Relaxed structures: amorphous SiO2/HfO2 with an oxide layer of 75% Sc and 25% Ce

Each slab has the added oxide between SiO2 below and HfO2 above. Learned potentials melted, quenched and relaxed it. DFT then relaxed only its middle, for up to 12 steps.

A slab (Ce2Hf24O109Sc6Si24), relaxed in r2SCAN:
165
Lattice="10.5 0 0 0 10.5 0 0 0 29" pbc="T T F"
O 3.696 0.195 5.395
O 1.957 2.213 5.433
O 0.95 10.071 5.482
O 6.264 9.827 5.596
O 7.103 7.134 5.769
O 8.821 9.131 5.778
Si 2.177 0.62 5.856
O 6.562 4.452 5.863
O 1.336 4.87 5.949
O 9.173 5.46 5.859
O 0.394 7.495 6.11
O 3.919 3.954 6.208
Si 7.304 8.705 6.223
Si 5.102 0.3 6.252
Si 2.313 3.588 6.299
Si 7.601 5.665 6.306
Si 10.387 9.056 6.266
O 5.554 1.892 6.372
Si 0.138 5.901 6.46
Si 5.445 3.518 6.666
O 2.238 0.575 7.464
O 4.855 10.169 7.736
O 2.057 3.175 7.847
O 6.982 8.707 7.837
O 10.259 9.547 7.809
O 7.612 5.646 7.928
O 0.058 5.784 8.075
O 5.776 3.847 8.256
Si 1.889 1.726 8.531
O 4.657 7.613 8.641
Si 5.565 8.991 8.602
O 0.335 1.472 8.928
Si 6.919 4.729 9.06
Si 10.296 10.442 9.137
O 2.008 7.324 9.19
Si 0.848 6.182 9.437
O 8.075 3.756 9.619
O 2.893 1.412 9.731
O 7.909 1.173 9.78
Si 3.51 7.516 9.882
O 6.07 9.564 10
O 1.58 4.876 10.073
O 6.307 5.566 10.265
O 10.212 6.734 10.437
O 9.904 9.832 10.505
Si 6.741 0.386 10.647
Si 8.434 2.56 10.629
O 3.931 3.6 10.554
O 3.767 6.142 10.694
O 5.408 1.335 10.814
Si 3.932 2.013 10.821
Si 2.941 4.804 10.97
O 3.632 8.698 10.955
O 9.913 2.545 11.199
Si 6.594 5.809 11.847
O 7.562 10.135 11.848
Si 9.591 6.648 11.933
O 7.581 2.453 12.007
O 8.212 5.831 11.964
Si 9.149 9.739 12.066
O 3.245 1.812 12.247
O 5.959 7.198 12.351
O 9.327 8.174 12.418
O 2.519 4.738 12.53
O 5.902 4.692 12.807
O 0.147 5.86 12.87
Ce 4.719 8.76 13.018
O 9.823 0.254 13.058
Sc 9.509 2.247 13.181
Si 1.162 4.729 13.436
Si 3.68 1.311 13.704
O 0.675 3.218 13.693
Sc 6.734 3.027 13.776
O 3.231 10.248 13.838
O 5.307 1.395 13.852
O 8.486 3.883 14.29
O 3.769 7.23 14.339
Sc 5.194 5.622 14.58
O 6.261 9.22 14.554
O 7.871 1.437 14.854
O 3.019 2.032 14.948
O 1.532 5.103 14.963
O 6.897 6.448 15.082
O 5.932 3.891 15.431
O 9.355 8.86 15.536
Hf 6.094 0.575 15.678
O 0.656 1.098 15.687
O 1.481 8.703 15.698
Sc 1.374 2.996 15.809
Hf 2.454 6.712 15.794
Sc 2.374 0.043 15.867
Sc 9.248 0.505 16.043
Hf 7.376 8.174 16.044
O 3.864 5.249 16.14
Ce 8.146 4.797 16.231
O 4.416 10.066 16.306
Si 0.078 8.329 16.485
O 10.13 3.519 16.757
O 0.415 6.766 16.804
O 7.43 10.157 16.81
O 8.438 6.837 17.136
O 5.905 1.937 17.233
O 2.897 2.754 17.444
Hf 4.765 3.819 17.377
O 5.922 7.908 17.476
O 2.969 7.357 17.597
O 6.493 4.916 17.775
O 9.643 1.212 17.946
O 10.179 8.991 17.935
Hf 4.196 8.997 18.048
O 2.452 10.323 17.96
Hf 9.995 3.227 18.736
O 8.893 4.867 18.695
Hf 9.87 6.584 18.83
O 0.966 4.971 18.939
O 4.292 5.105 18.878
Hf 2.998 1.45 19.012
Hf 6.308 6.525 18.98
Hf 6.494 1.187 19.094
O 4.78 0.002 19.16
Hf 2.587 6.1 19.188
Hf 9.671 10.376 19.354
O 4.736 2.49 19.506
O 7.836 10.191 19.486
O 1.135 2.2 19.577
O 8.099 2.459 19.567
O 8.082 7.393 19.59
O 1.097 7.539 19.631
O 4.604 7.619 19.602
O 2.858 1.12 21.193
O 6.362 1.12 21.193
O 9.861 1.119 21.194
O 2.865 6.37 21.193
O 6.367 6.37 21.19
O 9.862 6.369 21.192
O 2.866 3.647 21.393
O 6.368 3.648 21.39
O 9.865 3.648 21.392
O 2.865 8.899 21.388
O 6.364 8.898 21.385
O 9.865 8.897 21.388
Hf 1.114 2.536 21.679
Hf 4.617 2.537 21.678
Hf 8.115 2.535 21.679
Hf 1.115 7.786 21.675
Hf 4.614 7.786 21.673
Hf 8.115 7.786 21.672
Hf 2.866 5.121 22.78
Hf 6.368 5.125 22.778
Hf 9.865 5.121 22.779
Hf 2.864 10.373 22.778
Hf 6.363 10.37 22.777
Hf 9.863 10.372 22.778
O 4.612 1.168 23.15
O 1.116 6.417 23.148
O 4.617 6.418 23.147
O 1.112 1.167 23.152
O 8.113 1.168 23.154
O 1.114 3.975 23.207
O 4.619 3.978 23.204
O 8.116 3.978 23.204
O 8.115 6.421 23.151
O 1.114 9.226 23.2
O 4.615 9.226 23.201
O 8.112 9.227 23.197

A slab (Ce2Hf24O109Sc6Si24), relaxed in r2SCAN:
165
Lattice="10.5 0 0 0 10.5 0 0 0 29" pbc="T T F"
O 8.274 3.358 5.242
O 6.327 1.685 5.324
O 5.627 4.313 5.558
O 10.084 5.055 5.652
O 4.597 10.316 5.684
O 1.891 0.118 5.782
Si 6.782 3.162 5.814
O 0.167 2.249 5.957
Si 9.652 3.538 6.098
O 1.067 7.062 6.104
O 9.02 7.674 6.124
O 9.786 10.264 6.083
O 7.184 9.766 6.186
Si 5.993 0.391 6.251
O 3.271 8.268 6.323
O 3.303 5.57 6.399
Si 3.222 9.884 6.404
Si 0.534 0.724 6.486
Si 10.114 6.482 6.462
Si 8.67 9.215 6.614
Si 4.653 4.762 6.823
Si 2.508 6.942 6.816
O 6.888 3.154 7.442
O 4.352 3.371 7.66
O 9.363 3.619 7.681
O 5.704 0.952 7.775
O 5.41 5.811 7.789
O 3.261 10.345 7.956
O 0.81 0.624 8.116
O 9.987 6.098 8.054
Si 5.638 2.513 8.248
O 8.748 9.251 8.236
O 2.224 7.022 8.408
Si 9.175 4.836 8.72
O 6.569 7.898 8.734
Si 2.168 0.381 9.005
O 7.698 5.417 8.984
Si 6.348 6.304 8.989
Si 7.665 8.922 9.39
O 5.846 2.746 9.807
Si 2.075 7.881 9.801
O 1.81 9.501 9.799
O 2.73 1.553 9.907
O 6.928 10.287 9.934
O 9.676 4.196 10.126
O 5.669 6.117 10.448
O 0.811 7.311 10.671
O 8.34 8.242 10.689
O 3.354 7.678 10.761
O 1.505 3.523 11.074
Si 2.596 2.384 11.274
Si 6.205 0.036 11.357
Si 5.614 2.914 11.383
Si 10.385 3.472 11.402
O 4.718 10.016 11.459
O 4.031 3.014 11.646
O 10.118 1.876 11.72
O 6.291 1.576 12.023
Si 5.789 5.755 12.02
O 6.258 4.195 12.083
Si 0.714 7.615 12.258
O 2.321 1.304 12.523
O 7.207 9.922 12.491
Hf 8.107 8.093 12.629
O 10.077 4.313 12.722
Ce 3.683 8.475 12.687
O 0.868 9.192 12.651
O 4.439 6.098 12.83
O 6.902 6.634 12.781
O 9.79 7.062 12.815
Sc 0.143 0.633 13.129
O 1.727 6.647 13.136
O 2.313 3.485 13.815
Sc 7.311 0.753 14.085
Si 2.617 1.948 14.053
Sc 3.171 5.199 14.135
Sc 0.096 5.559 14.077
O 5.012 8.978 14.092
O 8.629 9.15 14.392
O 9.153 1.374 14.496
O 1.356 1.195 14.772
O 3.938 1.417 14.842
O 6.915 2.726 14.843
O 2.724 8.405 15.178
O 4.333 4.189 15.429
O 9.802 4.426 15.506
O 9.9 7.086 15.594
O 6.253 0.285 15.703
Si 9.333 8.598 15.741
O 1.918 5.466 15.77
Sc 4.418 9.706 15.835
Hf 8.695 2.855 15.903
O 0.265 9.479 15.992
Hf 5.351 2.451 16.083
Si 1.701 8.657 16.37
Hf 1.185 1.071 16.812
O 8.323 8.767 17.006
O 2.499 9.922 17.137
O 9.977 1.911 17.204
O 2.299 2.608 17.24
Hf 3.324 4.757 17.176
O 7.33 2.022 17.291
Ce 10.485 5.608 17.332
O 5.383 8.879 17.41
O 4.908 1.068 17.691
O 5.036 3.646 17.748
O 1.315 7.815 17.694
O 4.013 6.445 17.753
Hf 6.737 10.411 17.768
O 8.782 4.091 17.892
O 1.649 4.708 18.451
O 8.797 0.074 18.592
O 9.201 6.645 18.708
O 1.339 0.793 18.918
Hf 5.131 7.55 18.945
Hf 8.569 2.059 19.013
Hf 8.777 8.616 19.081
O 6.374 6.099 19.215
Hf 5.319 2.357 19.269
Hf 1.63 2.826 19.26
Hf 1.798 9.34 19.253
O 6.724 0.941 19.524
Sc 7.978 5.176 19.481
O 6.883 8.686 19.613
O 7.065 3.337 19.845
O 3.475 8.493 19.818
O 3.478 2.883 19.903
O 10.242 2.977 19.876
O 0.081 8.655 19.901
O 1.678 4.635 21.499
O 5.18 4.639 21.501
O 8.671 4.639 21.501
O 1.678 9.884 21.494
O 5.179 9.887 21.496
O 8.67 9.888 21.496
O 1.681 2.109 21.69
O 5.183 2.111 21.696
O 8.681 2.112 21.694
O 1.681 7.358 21.692
O 5.181 7.36 21.696
O 8.68 7.361 21.694
Hf 3.432 3.224 21.981
Hf 6.931 3.229 21.985
Hf 10.431 3.224 21.982
Hf 3.433 8.473 21.979
Hf 6.93 8.478 21.982
Hf 10.431 8.472 21.978
Hf 1.681 0.636 23.077
Hf 5.182 0.638 23.081
Hf 8.68 0.639 23.08
Hf 1.681 5.887 23.082
Hf 5.182 5.888 23.086
Hf 8.679 5.889 23.085
O 3.43 9.842 23.45
O 10.428 9.843 23.447
O 3.43 1.783 23.508
O 6.932 1.786 23.508
O 10.432 1.784 23.507
O 3.431 4.593 23.455
O 6.929 4.595 23.463
O 10.43 4.593 23.453
O 3.43 7.035 23.509
O 6.932 7.037 23.51
O 10.432 7.035 23.508
O 6.929 9.844 23.457

A slab (Ce2Hf24O109Sc6Si24), relaxed in r2SCAN:
165
Lattice="10.5 0 0 0 10.5 0 0 0 29" pbc="T T F"
O 10.432 10.447 5.035
O 2.629 0.649 5.136
O 0.204 5.222 5.133
O 7.85 9.579 5.158
O 0.784 2.546 5.313
O 2.8 4.302 5.252
O 8.093 5.905 5.324
O 5.471 4.987 5.364
O 6.049 7.687 5.517
O 9.876 7.841 5.486
O 5.212 10.276 5.532
Si 1.084 0.961 5.616
Si 1.238 4.073 5.714
Si 9.383 9.387 5.728
O 4.524 2.376 5.848
Si 6.55 6.152 5.831
Si 9.622 6.257 5.833
Si 4.257 4.004 5.948
Si 6.425 9.243 5.916
Si 4.026 0.804 6.004
O 1.032 0.646 7.204
O 1.184 4.244 7.326
O 9.28 9.691 7.333
O 6.723 6.075 7.425
O 3.598 0.367 7.537
O 4.113 4.438 7.505
O 9.85 6.064 7.452
O 6.734 9.429 7.518
Si 2.177 0.593 8.326
Si 0.467 5.274 8.346
Si 8.024 10.09 8.281
O 7.815 1.216 8.372
O 4.206 7.391 8.37
Si 5.67 6.633 8.649
O 5.628 2.714 8.651
O 1.616 6.528 8.69
O 2.196 9.342 8.841
Si 4.638 3.978 8.954
Si 2.692 7.763 9.053
Si 6.631 1.68 9.388
O 5.344 5.299 9.519
O 1.902 1.539 9.566
O 6.559 7.533 9.628
O 10.342 4.753 9.719
O 8.247 9.483 9.754
O 3.388 3.591 9.889
O 5.677 0.486 9.967
O 9.11 7.068 10.372
Si 7.818 8.084 10.477
O 7.48 2.146 10.69
Si 2.657 2.422 10.725
O 7.908 4.785 10.709
O 2.962 7.588 10.689
Si 9.347 5.526 10.763
Si 4.976 0.457 11.437
O 3.698 1.432 11.444
O 1.66 3.086 11.801
O 5.454 3.899 11.751
O 4.539 9.456 11.778
Si 6.968 4.342 11.932
Si 3.662 8.126 12.023
O 7.398 8.28 11.998
Si 7.497 1.682 12.249
O 9.981 5.328 12.253
O 6.06 0.975 12.548
O 8.672 0.701 12.673
O 4.599 7.045 12.811
O 7.747 3.183 12.893
Hf 0.984 4.352 13.149
O 6.91 5.52 13.065
O 2.536 8.493 13.181
Sc 4.668 4.863 13.309
O 0.227 9.74 13.333
Sc 6.567 7.646 13.633
O 2.669 5.104 13.858
Si 9.335 10.396 13.917
O 2.582 0.551 13.989
Si 1.716 9.714 13.959
Sc 8.502 4.789 14.402
O 4.417 3.158 14.541
O 10.382 3.444 14.454
O 8.371 9.202 14.477
O 10.151 5.972 15.043
O 9.746 0.909 15.085
O 5.348 8.659 15.075
O 4.914 5.779 15.244
O 7.532 6.657 15.165
Sc 3.758 1.329 15.381
Ce 3.55 7.545 15.355
O 1.696 9.128 15.478
Sc 9.195 7.723 15.658
O 7.366 3.972 15.754
Hf 3.546 4.304 15.922
O 2.24 2.722 16.039
O 5.636 1.038 16.151
Hf 0.287 2.251 16.151
O 2.304 5.763 16.451
Hf 6.785 5.637 16.893
Ce 6.549 9.699 16.914
Hf 0.391 5.702 16.971
O 0.281 7.759 17.13
Sc 6.675 2.535 17.218
O 8.401 8.726 17.237
O 3.12 0.461 17.252
O 8.73 6.235 17.309
O 10.195 3.753 17.359
O 4.935 4.275 17.371
O 3.201 8.13 17.372
O 0.378 0.747 17.528
O 7.922 0.994 17.557
Hf 1.55 9.46 17.638
O 5.802 7.189 17.78
O 7.386 4.167 18.348
O 5.267 9.715 18.704
O 5.371 2.185 18.787
Hf 9.292 7.682 18.836
Hf 9.325 0.501 18.916
Hf 3.957 0.741 19.038
O 0.125 5.883 18.969
Hf 4.347 7.782 19.064
O 0.073 9.281 19.09
Hf 9.197 4.279 19.271
O 3.665 5.898 19.305
O 2.944 2.583 19.429
Hf 4.458 3.999 19.365
O 2.671 9.521 19.436
O 8.06 9.494 19.598
O 9.315 2.303 19.667
O 8.254 6.141 19.869
O 5.682 7.827 20.791
O 5.728 4.464 20.93
O 0.609 4.256 21.017
O 0.67 0.678 21.115
O 0.655 7.652 21.139
O 3.094 7.765 21.127
O 5.906 0.799 21.184
O 3.171 4.303 21.186
O 3.111 0.647 21.273
Hf 2.271 2.511 21.414
Hf 2.064 5.965 21.433
Hf 7.098 9.46 21.42
O 8.366 4.004 21.476
Hf 1.983 9.461 21.497
Hf 7.307 5.83 21.604
O 8.342 7.856 21.647
O 8.417 0.371 22.072
Hf 4.581 7.738 22.541
Hf 7.218 2.309 22.562
Hf 9.945 4.189 22.66
Hf 4.701 4.439 22.695
Hf 10.003 7.531 22.698
Hf 4.633 0.552 22.794
Hf 10.178 0.852 22.793
O 0.942 2.515 22.94
O 3.857 2.516 22.865
O 0.751 5.941 23.002
O 3.438 6.056 23.031
O 5.93 6.268 22.978
O 5.876 9.275 22.99
O 8.811 5.881 23.121
O 0.35 9.426 23.146
O 3.327 9.398 23.103
O 9.029 2.461 23.502
O 6.389 3.794 23.482
O 6.159 1.242 23.802

A slab (Ce2Hf24O109Sc6Si24), relaxed in r2SCAN:
165
Lattice="10.5 0 0 0 10.5 0 0 0 29" pbc="T T F"
O 8.019 7.15 5.262
O 6.321 9.27 5.368
O 5.318 6.712 5.514
O 8.17 0.663 5.718
O 4.869 4.063 5.655
Si 6.573 7.713 5.84
O 5.598 1.404 5.89
O 0.346 6.641 5.91
O 3.066 2.214 6.068
Si 6.651 0.181 6.155
O 2.818 5.676 6.161
O 0.367 1.914 6.306
Si 4.449 5.534 6.255
Si 9.285 6.987 6.301
Si 4.62 2.615 6.388
O 8.524 3.012 6.487
Si 9.27 1.555 6.583
O 1.88 10.378 6.633
Si 1.857 1.486 6.865
Si 1.638 6.504 6.911
O 9.398 8.479 6.953
O 8.886 5.684 7.183
O 2.342 7.92 7.231
O 6.735 7.722 7.46
Si 8.494 4.187 7.6
O 6.513 10.289 7.753
O 9.37 0.597 7.906
O 4.791 5.529 7.85
Si 1.972 9.331 7.866
O 4.869 2.918 7.989
Si 9.541 9.507 8.209
O 7.057 4.287 8.3
O 1.124 5.967 8.378
O 2.27 1.735 8.453
O 9.59 3.572 8.628
Si 5.484 4.293 8.645
Si 6.81 8.898 8.57
O 0.569 9.319 8.703
O 3.149 9.835 8.858
O 8.335 9.053 9.18
Si 2.767 0.779 9.678
O 5.925 8.537 9.846
Si 1.314 5.54 9.895
O 1.262 3.893 10.035
Si 10.108 3.936 10.138
O 5.184 4.127 10.221
O 3.705 1.839 10.479
O 10.247 5.64 10.501
O 2.523 6.329 10.542
O 1.751 0.17 10.787
Si 4.323 3.144 11.256
Si 6.193 8.831 11.424
O 9.343 3.536 11.466
O 5.993 10.43 11.585
O 7.71 8.478 11.915
O 10.174 9.673 12.039
O 3.475 4.266 12.079
Si 1.315 9.792 12.07
O 5.151 7.845 12.176
O 5.249 2.406 12.363
Ce 3.517 6.448 12.39
O 1.866 8.28 12.402
Sc 9.563 5.162 12.659
Si 9.115 8.619 12.688
Si 5.962 1.016 12.787
O 9.877 7.177 12.812
O 7.464 1.553 13.175
O 1.878 0.226 13.315
O 0.771 5.082 13.759
O 7.77 5.827 13.853
O 5.315 0.267 14.049
O 5.028 5.788 14.05
O 8.922 8.984 14.264
Si 6.419 6.535 14.48
Si 7.717 2.207 14.628
Ce 0.831 7.46 14.63
O 9.069 3.146 14.715
O 3.063 8.633 14.685
Si 2.178 10.04 14.748
O 6.369 8.127 14.871
O 6.62 3.335 15.154
O 0.755 9.482 15.283
Sc 4.776 9.462 15.357
O 3.009 3.388 15.621
Sc 4.858 4.209 15.61
Hf 1.308 4.424 15.62
O 2.447 6.102 15.622
O 3.13 0.397 15.722
O 7.482 0.96 15.661
Sc 8.263 4.755 15.651
Sc 7.872 9.397 15.791
O 10.03 5.946 15.865
O 6.521 5.838 15.982
Sc 2.796 1.812 17.099
O 0.858 2.823 17.06
O 5.58 10.117 17.161
O 4.899 2.438 17.319
O 4.736 7.693 17.418
O 8.191 7.832 17.356
O 8.348 2.564 17.544
O 4.633 5.114 17.495
O 1.227 7.795 17.455
O 8.554 10.421 17.536
O 1.253 5.255 17.625
O 1.275 0.334 17.694
Hf 6.618 1.363 17.683
O 8.282 5.274 17.686
Hf 2.973 6.599 17.775
Hf 10.048 1.367 17.935
Hf 6.457 6.595 17.913
Hf 10.019 6.608 17.898
O 2.912 2.815 18.955
Hf 4.711 3.801 19.05
Hf 1.375 9.312 19.008
Hf 4.791 9.257 18.984
Hf 1.256 3.928 19.127
Hf 8.257 3.874 19.136
Hf 8.292 9.181 19.107
O 3.038 8.065 19.191
O 6.505 2.804 19.253
O 6.521 8.082 19.309
O 10.018 8.113 19.263
O 6.584 0.16 19.445
O 10.076 2.783 19.398
O 3.202 0.023 19.452
O 3.025 5.346 19.5
O 6.459 5.321 19.496
O 10.043 5.354 19.532
O 10.021 0.116 19.567
O 1.301 4.2 21.178
O 4.796 4.202 21.181
O 8.305 4.204 21.18
O 1.296 9.452 21.173
O 4.806 9.453 21.174
O 8.3 9.454 21.173
O 1.304 1.48 21.361
O 4.799 1.481 21.366
O 8.302 1.48 21.367
O 1.302 6.726 21.371
O 4.801 6.728 21.369
O 8.299 6.729 21.369
Hf 3.051 0.362 21.652
Hf 6.55 0.363 21.655
Hf 10.052 0.361 21.654
Hf 3.05 5.609 21.663
Hf 6.55 5.612 21.66
Hf 10.05 5.61 21.663
Hf 1.303 2.944 22.759
Hf 4.8 2.945 22.762
Hf 8.304 2.945 22.76
Hf 1.301 8.196 22.758
Hf 4.802 8.197 22.757
Hf 8.3 8.2 22.758
O 3.046 4.236 23.137
O 6.551 4.239 23.131
O 10.055 4.238 23.138
O 3.048 9.486 23.12
O 6.553 9.492 23.129
O 10.05 9.49 23.128
O 3.05 1.792 23.187
O 6.55 1.798 23.183
O 10.054 1.796 23.18
O 3.053 7.046 23.189
O 6.549 7.049 23.187
O 10.049 7.048 23.186

A slab (Ce2Hf24O109Sc6Si24), relaxed in r2SCAN:
165
Lattice="10.5 0 0 0 10.5 0 0 0 29" pbc="T T F"
O 5.676 0.878 5.149
O 5.989 3.707 5.282
O 4.788 8.552 5.365
O 7.83 5.786 5.557
O 5.156 6.067 5.912
Si 5.959 2.256 6.032
O -0.001 6.681 6.004
O 2.629 6.923 6.044
Si 5.198 10.013 5.968
Si 6.423 5.077 6.058
Si 4.192 7.309 6.271
O 2.158 2.069 6.426
O 1.403 4.589 6.421
Si 8.938 6.659 6.412
O 8.448 8.192 6.405
O 8.978 0.225 6.64
O 3.774 10.405 6.638
O 7.445 2.252 6.655
Si 1.363 6.176 6.744
O 10.113 2.678 6.947
O 6.44 9.789 6.99
O 4.737 2.256 7.132
Si 1.163 3.161 7.108
Si 3.377 1.341 7.222
Si 8.029 9.513 7.198
Si 8.837 1.728 7.252
O 6.666 4.734 7.652
O 8.926 6.031 7.922
O 4.245 7.67 7.869
O 1.363 6.406 8.372
O 6.693 7.176 8.493
Si 7.486 5.762 8.606
O 2.813 1.052 8.719
O 1.645 3.34 8.663
O 8.263 9.516 8.808
O 8.643 1.626 8.86
Si 5.213 7.354 9.11
O 4.999 5.786 9.628
Si 2.481 2.423 9.653
Si 8.64 0.234 9.81
O 3.707 3.421 10.038
Si 1.245 6.247 10.004
O 4.967 0.936 10.139
O 6.817 3.029 10.094
O 7.944 5.303 10.067
O 4.992 8.386 10.283
O 0.438 4.939 10.557
Si 4.007 4.942 10.573
O 0.535 7.598 10.576
O 9.919 10.165 10.612
Si 6.199 1.695 10.717
O 2.714 5.933 10.674
O 7.437 0.572 10.944
O 1.427 2.336 10.891
Si 7.934 3.934 10.884
Sc 3.921 9.898 10.884
O 1.999 9.731 10.956
O 9.316 3.115 11.098
Si 0.562 9.124 11.219
Si 0.376 3.524 11.357
O 4.704 4.624 12.009
O 5.889 2.137 12.315
O 7.329 4.297 12.325
Si 5.863 3.784 12.789
O 0.192 9 12.814
O 4.472 10.063 12.784
O 0.688 3.658 12.934
Hf 6.41 0.109 13.235
O 6.321 8.629 13.559
O 8.363 10.317 13.81
O 2.27 8.042 14.201
Sc 8.136 8.176 14.199
Si 0.714 8.375 14.249
Sc 4.278 8.44 14.199
O 5.731 3.949 14.329
Si 0.239 3.362 14.468
O 10.104 7.166 14.474
O 9.183 3.794 14.678
O 7.445 6.391 14.93
O 6.089 0.955 14.96
O 0.323 1.82 14.952
O 4.292 6.624 15.095
O 1.024 4.447 15.437
O 0.388 9.34 15.558
Ce 9.3 0.433 15.689
Hf 5.804 5.39 15.717
Ce 9.2 5.544 15.856
Sc 2.687 5.561 16.03
O 8.053 8.893 15.986
O 4.858 9.403 15.95
Si 5.648 0.309 16.376
O 4.19 4.281 16.35
O 7.296 4.466 16.8
O 7.088 0.362 17.283
O 4.706 1.056 17.436
O 2.314 7.133 17.376
O 5.493 6.505 17.523
O 9.507 7.295 17.631
Sc 4.12 8.381 17.636
O 9.542 2.134 17.758
O 9.639 9.926 17.834
O 2.266 4.646 17.907
O 2.464 9.65 17.918
Sc 4.121 3.227 17.968
O 9.652 4.66 17.967
Hf 0.758 8.56 17.971
Hf 7.831 8.745 18.002
O 2.445 2.124 18.142
Hf 0.759 3.298 18.393
Hf 7.819 3.352 18.4
O 5.862 9.006 18.471
O 5.903 2.744 18.729
Hf 6.093 0.664 19.255
Hf 2.394 0.55 19.372
Hf 9.514 0.757 19.433
Hf 2.455 6.031 19.374
Hf 9.445 6.102 19.401
O 7.675 7.179 19.375
Hf 5.703 6.476 19.485
O 0.741 7.209 19.503
O 3.959 7.447 19.553
O 4.28 4.839 19.73
O 7.868 1.832 19.752
O 0.667 1.902 19.813
O 0.726 9.833 19.801
O 7.865 9.885 19.8
O 4.247 0.016 19.919
O 0.75 4.668 19.924
O 7.821 4.697 19.855
O 2.5 0.621 21.523
O 6 0.625 21.524
O 9.492 0.626 21.525
O 2.501 5.871 21.523
O 5.998 5.874 21.522
O 9.492 5.875 21.523
O 2.505 3.345 21.715
O 6.005 3.348 21.72
O 9.504 3.35 21.721
O 2.505 8.596 21.716
O 6.005 8.598 21.721
O 9.503 8.6 21.721
Hf 0.754 4.462 22.007
Hf 4.254 4.463 22.007
Hf 7.753 4.465 22.01
Hf 0.755 9.712 22.008
Hf 4.255 9.712 22.009
Hf 7.753 9.715 22.012
Hf 2.505 1.876 23.107
Hf 6.004 1.877 23.11
Hf 9.503 1.879 23.11
Hf 2.505 7.125 23.105
Hf 6.005 7.125 23.109
Hf 9.503 7.128 23.108
O 0.751 0.583 23.477
O 4.255 0.583 23.48
O 7.75 0.586 23.484
O 0.757 3.024 23.534
O 4.252 3.024 23.534
O 7.755 3.027 23.536
O 0.751 5.833 23.475
O 4.254 5.832 23.479
O 7.749 5.835 23.482
O 0.757 8.273 23.533
O 4.254 8.274 23.534
O 7.756 8.277 23.536
